Relaxed structures: amorphous SiO2/HfO2 with an oxide layer of 50% Ce and 50% La

Each slab has the added oxide between SiO2 below and HfO2 above. Learned potentials melted, quenched and relaxed it. DFT then relaxed only its middle, for up to 12 steps.

A slab (Ce4Hf24La4O110Si24), relaxed in r2SCAN:
166
Lattice="10.5 0 0 0 10.5 0 0 0 30" pbc="T T F"
O 9.397 2.346 5.461
O 0.727 4.237 5.495
O 8.346 4.826 5.468
O 1.41 1.772 5.931
Si 9.644 3.925 5.863
O 10.32 10.194 5.952
O 3.377 3.662 6.139
O 6.551 6.678 6.075
Si 10.37 1.303 6.247
Si 1.814 3.294 6.341
O 2.364 9.515 6.456
Si 7.235 5.285 6.585
O 6.019 4.172 6.73
O 4.699 8.564 6.68
Si 0.819 9.331 6.907
O 4.219 6.012 7
Si 4.443 4.417 7.123
Si 5.361 7.169 7.067
O 0.429 7.787 7.235
O 9.6 4.135 7.45
Si 3.451 9.07 7.584
O 9.992 1.498 7.829
O 6.796 0.014 7.852
O 1.483 3.366 7.939
O 7.773 5.666 8.094
O 2.749 7.837 8.422
O 0.869 9.965 8.407
O 8.303 8.326 8.452
O 4.112 3.984 8.647
Si 0.24 4.218 8.569
Si 1.226 7.245 8.584
O 5.928 7.349 8.595
O 4.053 10.207 8.587
O 0.948 5.666 8.68
Si 7.47 7.011 8.908
Si 5.584 0.144 8.99
Si 7.742 9.749 8.979
Si 10.428 0.563 9.082
O 8.996 0.017 9.624
O 5.691 1.654 9.553
O 10.061 3.908 9.996
O 6.461 9.693 10.039
Si 3.611 3.41 10.062
O 0.854 7.801 10.072
O 0.64 1.244 10.333
O 3.147 1.833 10.266
O 7.791 6.786 10.433
O 7.568 3.299 10.505
Si 6.194 2.525 10.824
O 2.512 4.266 10.85
Si 2.044 0.976 11.117
O 4.935 3.535 11.068
O 2.304 9.872 11.112
Si 8.985 3.725 11.192
Si 1.47 8.473 11.433
Si 7.721 6.382 11.964
O 6.378 1.636 12.146
O 8.691 5.069 12.101
O 9.524 2.623 12.233
O 0.079 9 12.179
O 6.192 6.219 12.414
O 2.289 7.535 12.417
O 1.972 1.508 12.669
Ce 2.89 3.801 12.939
O 8.35 7.573 12.868
Si 9.681 8.361 13.356
Si 6.154 1.617 13.751
Ce 9.876 1.402 13.91
O 1.485 4.674 13.92
O 4.244 5.29 13.904
Si 5.666 6.108 13.975
O 5.079 2.844 14.119
O 5.531 0.199 14.172
O 10.458 7.303 14.318
O 9.206 9.639 14.263
O 7.587 1.853 14.464
La 2.427 6.901 14.631
O 6.947 5.397 14.703
O 5.221 7.505 14.666
La 3.205 0.338 14.824
O 1.876 9.12 15.048
O 9.557 2.993 15.434
Ce 9.05 5.574 15.36
O 0.733 0.928 15.475
O 3.146 2.721 15.646
Si 4.662 3.347 15.745
La 6.601 9.066 15.745
O 8.536 7.43 16.146
Ce -0.001 8.998 16.279
Hf 7.875 2.364 16.522
O 5.865 2.567 16.464
O 8.103 0.311 16.64
O 4.527 4.747 16.609
O 0.522 5.028 16.609
O 4.502 10.027 16.664
La 1.04 2.813 16.904
O 1.17 7.485 16.938
O 8.085 4.411 17.141
O 9.302 1.964 18.204
Hf 1.105 5.914 18.335
O 6.581 9.268 18.314
O 3.151 1.436 18.36
O 3.051 6.826 18.444
O 9.922 9.596 18.386
Hf 4.787 0.182 18.461
Hf 4.51 5.456 18.502
O 6.365 6.393 18.528
O 6.481 1.39 18.553
O 9.762 6.903 18.613
Hf 8.197 0.063 18.734
O 2.466 4.258 18.722
Hf 8.314 5.493 18.842
O 10.241 4.46 19.141
O 4.862 3.862 19.661
O 4.507 9.188 19.792
Hf 3.001 2.646 19.893
Hf 9.737 2.773 20.015
O 7.888 3.921 20.027
Hf 6.412 7.937 19.963
Hf 6.372 2.621 20.119
Hf 2.882 8.014 20.12
Hf 10.062 8.293 20.055
O 1.342 9.225 20.132
O 1.104 2.012 20.317
O 8.175 9.157 20.262
O 1.175 6.671 20.435
O 4.658 1.419 20.516
O 8.177 1.371 20.511
O 8.007 6.641 20.546
O 4.662 6.67 20.509
O 2.889 2.598 22.148
O 6.389 2.6 22.148
O 9.883 2.602 22.15
O 2.888 7.849 22.16
O 6.389 7.852 22.161
O 9.881 7.853 22.162
O 2.89 0.071 22.345
O 6.391 0.071 22.348
O 9.889 0.073 22.348
O 2.891 5.324 22.351
O 6.392 5.325 22.353
O 9.891 5.326 22.355
Hf 1.14 1.187 22.631
Hf 4.642 1.186 22.631
Hf 8.139 1.19 22.634
Hf 1.14 6.439 22.645
Hf 4.642 6.438 22.645
Hf 8.14 6.442 22.648
Hf 2.891 3.849 23.734
Hf 6.391 3.849 23.736
Hf 9.89 3.85 23.737
Hf 2.89 9.105 23.74
Hf 6.39 9.104 23.742
Hf 9.889 9.106 23.744
O 1.139 2.556 24.102
O 4.64 2.555 24.103
O 8.139 2.557 24.108
O 1.137 7.81 24.115
O 4.639 7.809 24.116
O 8.137 7.81 24.123
O 1.144 4.997 24.168
O 4.641 4.996 24.166
O 8.142 4.998 24.169
O 1.141 10.252 24.162
O 4.639 10.252 24.163
O 8.14 10.253 24.165

A slab (Ce4Hf24La4O110Si24), relaxed in r2SCAN:
166
Lattice="10.5 0 0 0 10.5 0 0 0 30" pbc="T T F"
O 9.19 0.723 5.498
O 6.332 1.3 5.477
O 3.861 0.31 5.641
O 1.359 10.039 5.724
O 3.289 8.157 5.904
O 3.444 5.372 6.057
Si 7.74 1.018 6.252
Si 4.929 1.329 6.331
Si 2.856 9.693 6.287
Si 10.483 0.13 6.369
O 4.402 2.863 6.411
Si 3.821 6.833 6.684
O 5.456 6.79 6.701
Si 3.469 4.04 7.007
O 7.414 4.981 6.97
O 7.447 10.14 7.034
O 1.947 3.514 7.056
O 8.003 7.577 7.067
O 0.426 1.409 7.239
O 7.867 2.301 7.238
O 9.841 3.925 7.205
O 9.927 9.384 7.243
Si 6.879 6.454 7.395
Si 0.567 2.962 7.631
Si 8.284 3.799 7.666
Si 8.409 9.022 7.672
O 5.157 0.792 7.865
O 3.045 9.826 7.917
O 3.082 6.84 8.162
O 3.98 4.497 8.512
O 5.314 8.679 8.685
Si 4.472 10.071 8.69
O 6.716 6.516 9.015
O 0.556 2.949 9.249
O 8.104 3.951 9.258
O 8.279 9.181 9.264
Si 3.403 5.817 9.377
Si 5.75 7.543 9.781
O 9.636 0.798 9.949
O 6.989 0.995 10.008
Si 8.213 0.034 10.188
O 4.197 0.108 10.166
O 4.533 6.57 10.294
O 2.215 5.436 10.375
Si 10.49 2.061 10.454
Si 8.227 3.985 10.851
La 5.165 2.018 10.97
O 6.425 8.037 11.151
O 9.524 3.041 11.343
O 8.476 5.504 11.295
O 1.115 1.505 11.46
O 7.037 3.342 11.666
O 8.218 9.99 11.761
O 0.302 6.418 11.936
Si 1.757 5.693 11.963
Si 7.42 8.666 12.293
O 1.893 9.472 12.25
Si 1.907 0.604 12.518
Si 9.314 6.225 12.478
O 1.627 4.261 12.711
O 2.784 6.676 12.697
O 8.575 7.636 12.718
O 3.322 1.3 12.846
O 4.511 4.218 12.804
O 6.143 1.115 12.9
La 8.258 1.929 13.361
La 4.862 6.52 13.388
O 6.397 8.897 13.499
O 9.24 5.336 13.839
Si 1.538 9.184 13.84
O 1.05 0.319 13.982
Ce 3.138 3.467 14.052
Ce 5.266 0.159 14.425
O 0.592 8.11 14.522
O 3.033 9.106 14.538
O 7.485 3.491 14.632
O 6.824 6.037 14.723
Si 8.028 4.954 14.894
O 3.586 5.329 15.332
O 4.606 2.043 15.359
O 7.149 0.58 15.563
O 9.387 1.896 15.614
O 5.075 8.351 15.681
O 1.986 2.375 15.888
Si 3.599 8.829 16.064
O 8.583 5.203 16.424
Hf 0.424 7.752 16.521
Hf 0.519 1.206 16.649
Si 8.163 1.311 16.59
La 6.852 7.214 16.712
O 2.655 7.774 16.838
O 1.024 9.749 16.819
O 3.717 10.291 16.755
O 9.079 8.186 16.918
Hf 3.62 1.877 17.074
O 0.887 5.725 17.064
Hf 3.074 5.667 17.205
O 9.127 0.334 17.495
O 7.565 2.331 17.686
O 3.729 3.816 17.818
O 4.771 6.554 17.918
Hf 9.767 4.492 17.968
O 0.056 2.69 18.133
O 1.987 1.158 18.208
O 0.765 7.987 18.636
O 7.8 7.125 18.838
Hf 2.159 9.585 18.766
O 4.634 1.75 18.86
O 4.212 9.017 19.008
Ce 9.02 9.157 19.071
O 8.074 4.322 19.293
O 2.825 5.665 19.488
O 7.281 0.211 19.641
Hf 7.807 2.218 19.707
O 10.42 5.189 19.655
O 0.318 10.343 19.663
Hf 4.302 3.649 19.769
Hf 4.377 7.084 19.879
Hf 1.002 1.697 20.047
O 5.556 5.287 20.143
Hf 0.989 6.693 20.182
Ce 4.972 0.118 20.277
O 2.792 0.235 20.344
Hf 7.44 5.971 20.306
O 9.644 2.39 20.607
O 6.074 2.706 20.626
O 2.619 2.944 20.603
O 2.602 7.975 20.633
O 9.694 7.782 20.683
O 6.103 7.855 20.687
O 0.896 1.403 22.27
O 4.392 1.403 22.272
O 7.895 1.403 22.271
O 0.896 6.654 22.275
O 4.393 6.653 22.276
O 7.892 6.655 22.275
O 0.893 3.924 22.463
O 4.394 3.925 22.468
O 7.894 3.925 22.466
O 0.894 9.174 22.466
O 4.397 9.177 22.465
O 7.893 9.175 22.469
Hf 2.643 2.807 22.756
Hf 6.144 2.808 22.756
Hf 9.644 2.807 22.756
Hf 2.645 8.057 22.759
Hf 6.143 8.056 22.762
Hf 9.644 8.057 22.76
Hf 0.895 0.142 23.852
Hf 4.395 0.142 23.853
Hf 7.895 0.14 23.854
Hf 0.894 5.39 23.854
Hf 4.393 5.391 23.857
Hf 7.894 5.391 23.855
O 2.643 1.431 24.228
O 6.145 1.425 24.223
O 9.644 1.427 24.224
O 2.644 6.681 24.231
O 6.141 6.676 24.231
O 9.644 6.678 24.229
O 2.641 4.239 24.282
O 6.145 4.236 24.285
O 9.644 4.237 24.283
O 2.645 9.491 24.282
O 6.143 9.485 24.29
O 9.645 9.487 24.286

A slab (Ce4Hf24La4O110Si24), relaxed in r2SCAN:
166
Lattice="10.5 0 0 0 10.5 0 0 0 30" pbc="T T F"
O 3.067 4.83 5.483
O 5.625 4.54 5.602
O 4.667 7.1 5.551
O 2.52 8.545 5.678
O 5.421 1.825 5.863
O 1.335 2.779 5.892
O 0.708 10.421 5.935
Si 4.436 5.567 5.997
O 0.04 7.7 6.012
O 4.965 9.688 5.995
O 9.241 5.176 6.123
Si 4.02 8.399 6.287
O 3.071 0.876 6.384
O 7.597 3.036 6.362
Si 1.106 8.886 6.395
Si 1.522 1.25 6.498
Si 5.995 3.208 6.467
Si 2.011 4.146 6.524
Si 4.64 0.647 6.629
Si 10.241 6.297 6.79
O 1.077 5.396 6.978
Si 8.636 4.002 7.092
O 4.352 5.691 7.617
O 9.753 3.099 7.833
O 2.792 3.655 7.878
O 3.855 8.33 7.917
O 1.115 1.322 8.043
O 5.402 3.393 7.992
O 1.316 8.785 8.022
O 5.012 0.699 8.213
O 7.817 4.798 8.248
O 9.558 6.74 8.21
Si 4.153 4.334 8.476
Si 10.461 2.067 8.851
Si 2.661 8.774 8.939
Si 8.626 5.834 9.178
O 9.305 1.14 9.528
O 3.076 10.209 9.612
Si 4.517 0.464 9.714
O 7.409 6.853 9.682
O 4.298 4.455 10.044
O 0.827 2.623 10.141
O 2.509 7.72 10.143
O 4.504 1.864 10.547
O 8.967 4.961 10.515
O 5.585 10.018 10.454
Si 4.992 3.348 11.027
Si 9.245 0.583 11.053
O 6.604 3.499 11.085
Si 6.634 7.083 11.087
O 4.992 7.193 11.075
O 10.019 9.691 11.231
Si 3.39 7.325 11.448
O 7.729 0.559 11.637
Si 1.056 2.192 11.713
Si 7.823 4.503 11.66
O 7.216 8.449 11.722
Si 6.553 9.92 11.749
O 2.846 5.875 11.888
O 10.006 1.649 12.094
O 6.998 5.849 12.066
O 1.933 0.922 12.199
O 4.222 3.657 12.417
O 1.576 3.548 12.469
O 3.185 8.358 12.69
Si 2.854 4.512 12.756
O 8.539 3.853 12.899
Ce 0.571 9.423 13.094
O 5.763 10.093 13.116
La 3.703 0.365 13.993
La 8.336 2.085 14.222
O 2.944 5.027 14.264
O 10.42 7.823 14.387
O 9.424 10.314 14.381
O 6.363 3.586 14.648
Ce 4.636 6.866 14.553
O 6.633 7.129 14.869
O 1.638 10.112 14.865
O 3.894 2.492 14.987
O 6.142 1.093 15.247
O 4.592 8.779 15.227
Si 5.451 2.526 15.441
La 6.931 9.333 15.523
O 9.79 5.528 15.681
Si 10.224 7.018 15.771
La 7.511 5.141 16.087
O 4.62 5.856 16.315
O 8.449 2.904 16.409
Ce 3.043 4.25 16.392
Ce 0.01 10 16.38
O 1.078 7.459 16.618
O 8.939 7.792 16.565
O 8.627 0.222 16.848
O 1.508 2.982 16.845
O 5.317 3.073 16.958
Hf 8.541 1.994 18.141
O 6.714 8.68 18.206
O 0.091 0.878 18.294
O 3.301 8.702 18.348
O 6.631 0.958 18.428
O 3.191 6.184 18.444
O 6.83 6.188 18.359
O 3.342 3.525 18.534
O 10.297 8.812 18.456
O 3.343 1.07 18.571
O 10.253 6.261 18.576
Hf 1.553 7.522 18.669
Hf 8.573 7.525 18.68
Hf 4.97 7.555 18.666
Hf 1.536 2.344 18.769
Hf 5.096 2.292 18.881
O 10.004 3.277 18.977
O 7.223 3.393 18.99
Hf 3.288 10.108 19.945
Hf 6.802 10.119 19.914
Hf 3.285 4.909 20.022
Hf 10.383 4.915 20.021
Hf 6.702 4.968 19.999
Hf 10.317 10.179 19.992
O 5.059 8.947 20.126
O 8.483 8.866 20.153
O 1.563 8.977 20.169
O 8.581 0.925 20.311
O 1.594 3.775 20.255
O 5.033 3.774 20.289
O 8.513 5.991 20.416
O 1.546 6.274 20.432
O 5.029 6.315 20.351
O 1.504 0.992 20.466
O 5.081 0.956 20.492
O 3.292 5.073 22.111
O 6.792 5.074 22.11
O 10.295 5.075 22.11
O 3.292 10.324 22.109
O 6.794 10.325 22.107
O 10.294 10.325 22.108
O 3.294 2.351 22.304
O 6.793 2.351 22.302
O 10.295 2.352 22.303
O 3.294 7.6 22.306
O 6.795 7.601 22.302
O 10.295 7.602 22.304
Hf 1.544 1.238 22.593
Hf 5.043 1.238 22.592
Hf 8.544 1.239 22.591
Hf 1.543 6.487 22.595
Hf 5.044 6.487 22.595
Hf 8.545 6.488 22.594
Hf 3.294 3.823 23.694
Hf 6.794 3.823 23.693
Hf 10.295 3.823 23.693
Hf 3.295 9.074 23.694
Hf 6.795 9.074 23.691
Hf 10.294 9.075 23.693
O 1.545 2.676 24.117
O 5.044 2.678 24.117
O 8.543 2.676 24.116
O 1.541 5.118 24.07
O 5.044 5.119 24.069
O 8.544 5.117 24.066
O 1.544 7.927 24.119
O 5.046 7.929 24.117
O 8.544 7.927 24.118
O 1.542 10.369 24.067
O 5.045 10.369 24.066
O 8.542 10.368 24.064

A slab (Ce4Hf24La4O110Si24), relaxed in r2SCAN:
166
Lattice="10.5 0 0 0 10.5 0 0 0 30" pbc="T T F"
O 4.816 9.271 5.447
O 5.303 1.534 5.573
O 2.946 6.941 5.67
O 7.318 10.379 5.658
O 1.127 8.597 5.761
O 5.71 4.229 5.874
Si 5.718 0.02 6.02
O 1.994 0.681 6.09
O 0.053 6.23 6.237
O 5.503 6.865 6.155
Si 4.252 7.87 6.163
O 3.381 3.003 6.421
O 7.854 5.862 6.373
Si 1.434 7.113 6.356
O 9.991 10.393 6.364
O 0.699 2.908 6.53
Si 5.011 2.874 6.455
O 8.59 2.023 6.648
Si 1.025 9.971 6.589
Si 8.499 0.38 6.67
Si 6.28 5.552 6.661
Si 2.096 2.129 6.846
Si 9.253 5.872 7.205
Si 9.8 2.844 7.377
O 5.594 0.103 7.644
O 3.852 8.416 7.629
O 9.397 4.352 7.744
O 5.571 2.79 8
O 1.685 7.072 7.975
O 1.512 9.627 8.119
O 8.112 10.235 8.113
O 6.005 5.307 8.262
O 2.183 1.842 8.451
O 9.069 6.907 8.468
Si 2.499 8.381 8.511
O 10.091 1.973 8.714
Si 6.66 10.375 8.825
Si 5.738 3.947 9.138
O 6.16 8.968 9.419
Si 0.97 1.678 9.54
O 7.217 3.714 9.869
O 6.578 0.988 9.989
Si 8.919 6.993 10.096
O 2.777 8.316 10.101
O 0.848 0.198 10.319
O 4.67 4.062 10.327
O 9.919 8.262 10.461
O 8.999 5.508 10.736
O 8.859 0.253 10.78
O 1.403 2.601 10.781
O 7.498 7.362 10.808
Si 6.324 8.421 10.905
Si 10.141 9.795 10.96
Si 7.964 4.29 11.207
Si 7.408 0.619 11.332
O 4.977 7.815 11.535
Si 3.503 8.635 11.543
O 3.821 10.235 11.606
O 6.763 9.675 11.871
Si 4.957 4.025 11.965
O 8.935 3.399 12.114
O 6.576 4.53 12.176
Ce 2.403 1.523 12.326
O 4.498 2.513 12.459
O 10.407 9.811 12.548
O 7.125 1.565 12.569
O 4.134 5.092 12.798
O 2.83 8.142 12.911
Ce 5.339 0.427 13.563
O 1.218 2.417 13.85
Si 9.623 9.459 13.95
O 9.247 7.887 13.991
O 3.273 0.498 14.084
La 8.597 2.765 14.186
La 5.282 6.44 14.162
O 8.353 10.367 14.381
O 5.647 9.034 14.612
O 0.338 9.879 14.946
La 2.498 8.886 15.083
O 8.531 5.035 15.19
Si 1.376 2.612 15.467
O 5.971 0.964 15.563
O 5.682 4.366 15.607
Hf 9.454 6.771 15.644
O 0.883 6.597 15.746
O 2.314 3.902 15.774
O 10.297 2.519 15.931
O 3.785 6.989 15.984
Hf 7.03 9.662 16.029
O 6.574 6.966 16.167
O 2.028 1.387 16.347
O 8.828 8.592 16.628
Hf 7.136 5.042 16.755
Hf 2.336 5.649 16.827
Ce 0.049 0.345 16.928
O 8.222 0.681 17.034
La 4.575 2.619 16.996
O 1.258 8.991 17.16
O 7.177 3.119 17.501
O 8.984 6.122 17.651
O 6.036 9.141 17.737
O 3.921 4.743 17.847
Hf 5.04 7.318 17.798
Si 7.702 1.741 18.201
O 1.343 4.808 18.341
O 6.229 5.792 18.428
O 2.973 7.16 18.422
Hf 9.114 7.986 18.607
O 2.961 10.216 18.748
O 6.416 1.038 18.877
O 10.121 9.804 18.872
O 9.025 2.024 19.107
Hf 1.763 8.662 19.055
O 3.665 2.579 19.375
O 0.213 7.219 19.458
Hf 3.134 4.443 19.704
Ce 10.158 4.956 19.75
O 5.23 7.809 19.788
O 7.68 7.883 19.872
Hf 6.322 9.74 19.902
O 1.08 1.911 20.024
Hf 2.887 0.926 20.294
Hf 10.018 0.727 20.385
Hf 6.424 6.237 20.402
O 8.169 5.076 20.647
O 4.761 5.026 20.715
O 1.413 4.73 20.834
O 1.294 9.959 20.789
O 4.681 10.327 20.811
O 8.155 10.284 20.752
O 6.475 0.947 22.449
O 2.979 0.951 22.447
O 9.979 0.946 22.453
O 2.981 6.201 22.455
O 6.477 6.197 22.458
O 9.976 6.197 22.457
O 2.974 3.674 22.65
O 6.475 3.673 22.649
O 9.98 3.67 22.648
O 6.478 8.92 22.648
O 9.976 8.921 22.644
O 2.975 8.925 22.652
Hf 1.227 4.785 22.942
Hf 4.726 4.787 22.942
Hf 8.229 4.787 22.94
Hf 1.225 10.037 22.934
Hf 4.728 10.035 22.935
Hf 8.226 10.036 22.934
Hf 2.976 2.198 24.035
Hf 6.475 2.2 24.032
Hf 9.977 2.2 24.035
Hf 6.478 7.449 24.039
Hf 2.976 7.451 24.039
Hf 9.977 7.453 24.037
O 1.234 0.905 24.407
O 4.728 0.905 24.407
O 8.22 0.908 24.405
O 1.233 6.157 24.411
O 4.727 6.154 24.417
O 8.229 6.157 24.413
O 1.225 3.345 24.468
O 4.722 3.345 24.463
O 8.228 3.347 24.46
O 1.222 8.598 24.462
O 4.728 8.595 24.461
O 8.227 8.598 24.461

A slab (Ce4Hf24La4O110Si24), relaxed in r2SCAN:
166
Lattice="10.5 0 0 0 10.5 0 0 0 30" pbc="T T F"
O 3.835 1.949 5.482
O 5.42 7.312 5.481
O 7.179 9.641 5.643
O 4.566 9.791 5.564
O 4.214 4.76 5.729
O 2.009 0.063 5.916
O 2.869 7.014 6.02
O 0.617 8.298 5.973
Si 5.799 8.831 6.047
O 9.753 10.49 5.974
Si 3.579 0.453 6.125
O 0.619 5.64 6.108
Si 4.319 6.324 6.224
O 7.817 1.751 6.331
Si 3.627 3.347 6.328
Si 8.202 0.136 6.454
O 2.006 3.444 6.506
Si 0.658 9.84 6.47
O 9.778 3.491 6.616
Si 1.352 7.005 6.569
Si 0.667 4.243 6.938
Si 8.435 2.931 7.316
O 5.976 8.555 7.64
O 3.978 0.544 7.703
O 4.425 3.103 7.724
O 7.401 4.099 7.839
O 4.625 6.351 7.827
O 8.092 10.269 8.049
O 0.725 9.852 8.079
O 1.272 7.04 8.202
O 9.231 5.997 8.359
O 0.771 4.534 8.537
Si 4.677 1.736 8.562
O 8.822 2.155 8.683
Si 5.634 7.336 8.653
O 6.238 1.427 8.886
Si 7.934 5.198 8.903
Si 0.234 6.034 8.997
Si 7.788 0.97 9.097
O 6.863 6.361 9.103
O 1.812 1.362 9.297
Si 1.393 10.303 9.472
O 2.588 9.266 9.851
O 4.134 2.083 10.039
O 4.9 7.929 9.953
O 8.119 4.36 10.269
O 0.005 6.494 10.525
O 8.157 0.408 10.581
Si 2.546 2.111 10.559
La 4.026 4.932 10.592
O 0.243 10.303 10.578
O 2.274 3.674 10.738
Si 3.539 8.377 10.841
O 3.006 6.882 11.251
Si 9.387 10.193 11.393
O 7.953 6.47 11.64
O 9.22 8.606 11.613
Si 7.534 4.887 11.712
Si 9.467 7.038 11.684
O 2.387 1.219 11.84
O 5.957 4.708 11.811
O 3.773 9.096 12.252
O 9.597 0.336 12.873
O 8.526 4.287 12.885
O 10.074 6.471 13.09
O 7.317 9.987 13.736
O 2.528 5.035 13.762
La 3.318 7.275 13.801
La 2.74 0.509 13.862
Si 9.332 5.257 13.909
Si 8.713 0.149 14.226
O 1.442 2.496 14.363
O 4.987 0.582 14.479
Si 1.674 4.06 14.662
O 5.464 8.306 14.705
O 1.9 8.821 14.666
Si 5.984 9.825 14.7
O 6.162 4.062 14.94
O 0.01 4.587 14.88
O 8.57 1.498 15.097
O 8.341 5.804 15.058
O 9.442 9.615 15.328
Ce 6.407 2.371 16.119
Ce 5.98 5.861 16.077
O 3.925 6.668 16.114
Hf 0.742 8.999 16.246
O 6.646 10.303 16.176
O 2.088 4.009 16.252
O 1.67 0.376 16.429
La 0.028 2.252 16.486
O 0.297 7.092 16.579
O 8.415 3.431 16.824
Hf 9.441 5.714 16.814
O 8.067 7.465 16.998
O 4.145 1.8 17.133
Hf 8.118 9.41 17.135
O 5.188 4.195 17.225
Hf 3.305 3.65 17.793
Hf 3.595 7.508 17.904
O 9.927 9.654 17.944
Hf 3.074 0.403 17.992
O 1.96 8.811 18.039
O 4.497 9.352 17.999
O 0.045 4.689 18.181
O 5.584 6.72 18.209
O 7.889 5.312 18.258
O 6.702 2.066 18.438
O 1.915 2.159 18.517
O 3.044 5.607 18.604
O 9.621 1.888 18.758
O 7.139 9.11 18.85
Hf 8.203 3.39 18.921
Hf 7.515 7.097 19.053
O 4.145 3.485 19.727
O 9.462 7.082 19.656
O 4.129 0.515 19.844
Ce 0.381 8.901 19.847
O 3.993 7.705 20.018
Hf 5.366 9.32 19.988
Hf 5.542 2.046 20.119
Hf 0.54 2.255 20.088
Hf 0.25 5.421 20.077
Ce 4.573 5.598 20.209
O 9.508 3.853 20.448
O 1.195 0.339 20.513
O 6.725 3.733 20.528
O 1.577 3.945 20.631
O 1.377 7.174 20.585
O 6.581 0.349 20.689
O 6.484 7.296 20.688
O 0.218 2.072 22.259
O 5.463 2.088 22.258
O 0.221 5.575 22.26
O 5.466 5.577 22.258
O 0.214 9.081 22.253
O 5.465 9.075 22.251
O 7.997 5.575 22.447
O 2.742 9.08 22.446
O 2.742 2.082 22.457
O 7.991 2.081 22.452
O 2.745 5.579 22.453
O 7.989 9.077 22.457
Hf 1.627 0.329 22.739
Hf 6.879 0.329 22.739
Hf 1.629 3.83 22.745
Hf 6.875 3.83 22.742
Hf 1.629 7.33 22.737
Hf 6.878 7.324 22.739
Hf 4.213 2.081 23.843
Hf 9.463 2.077 23.841
Hf 4.214 5.58 23.843
Hf 9.462 5.575 23.84
Hf 4.213 9.079 23.834
Hf 9.465 9.076 23.838
O 0.256 0.325 24.213
O 5.505 0.331 24.206
O 0.256 3.825 24.215
O 5.507 3.832 24.217
O 0.256 7.332 24.207
O 5.506 7.33 24.21
O 3.066 0.328 24.265
O 8.316 0.33 24.266
O 3.065 3.833 24.274
O 8.315 3.83 24.269
O 3.066 7.333 24.264
O 8.316 7.322 24.266
